Relaxed crystal structures

Nd6DySe8 (Fm-3m), relaxed in r2SCAN+rVV10:
{"group": "Fm-3m", "cell": {"a": 11.826}, "sites": [["Nd", "24d", 0, 0.25, 0.25], ["Dy", "4a", 0, 0, 0], ["Se", "8c", 0.25, 0.25, 0.25], ["Se", "24e", 0.2455, 0, 0]]}

Dy4Se3 (R-3m), relaxed in r2SCAN+rVV10:
{"group": "R-3m", "cell": {"a": 3.928, "c": 39.357}, "sites": [["Dy", "6c", 0, 0, 0.1309], ["Dy", "6c", 0, 0, 0.3787], ["Se", "3a", 0, 0, 0], ["Se", "6c", 0, 0, 0.2463]]}

Dy3Se4 (I-43d), relaxed in r2SCAN+rVV10:
{"group": "I-43d", "cell": {"a": 8.608}, "sites": [["Dy", "12a", 0.375, 0, 0.25], ["Se", "16c", 0.0714, 0.0714, 0.0714]]}

Dy5Se4 (R-3m), relaxed in r2SCAN+rVV10:
{"group": "R-3m", "cell": {"a": 3.932, "c": 49.762}, "sites": [["Dy", "3a", 0, 0, 0], ["Dy", "6c", 0, 0, 0.1947], ["Dy", "6c", 0, 0, 0.4029], ["Se", "6c", 0, 0, 0.1031], ["Se", "6c", 0, 0, 0.2988]]}

NdDy3 (P63/mmc), relaxed in r2SCAN+rVV10:
{"group": "P6_3/mmc", "cell": {"a": 7.253, "c": 5.71}, "sites": [["Nd", "2c", "1/3", "2/3", 0.25], ["Dy", "6h", 0.8352, 0.6704, 0.25]]}

NdDy (R3m), relaxed in r2SCAN+rVV10:
{"group": "R3m", "cell": {"a": 3.633, "c": 52.46}, "sites": [["Nd", "3a", 0, 0, 0], ["Nd", "3a", 0, 0, 0.2226], ["Nd", "3a", 0, 0, 0.4979], ["Dy", "3a", 0, 0, 0.109], ["Dy", "3a", 0, 0, 0.6111], ["Dy", "3a", 0, 0, 0.7223]]}

Nd3Dy (P63/mmc), relaxed in r2SCAN+rVV10:
{"group": "P6_3/mmc", "cell": {"a": 7.373, "c": 5.873}, "sites": [["Nd", "6h", 0.8313, 0.6626, 0.25], ["Dy", "2c", "1/3", "2/3", 0.25]]}

Nd7DySe8 (Fm-3m), relaxed in r2SCAN+rVV10:
{"group": "Fm-3m", "cell": {"a": 11.834}, "sites": [["Nd", "24d", 0, 0.25, 0.25], ["Nd", "4b", 0.5, 0.5, 0.5], ["Dy", "4a", 0, 0, 0], ["Se", "8c", 0.25, 0.25, 0.25], ["Se", "24e", 0.2445, 0, 0]]}

Nd7Se8 (Fm-3m), relaxed in r2SCAN+rVV10:
{"group": "Fm-3m", "cell": {"a": 11.852}, "sites": [["Nd", "24d", 0, 0.25, 0.25], ["Nd", "4a", 0, 0, 0], ["Se", "8c", 0.25, 0.25, 0.25], ["Se", "24e", 0.2526, 0, 0]]}
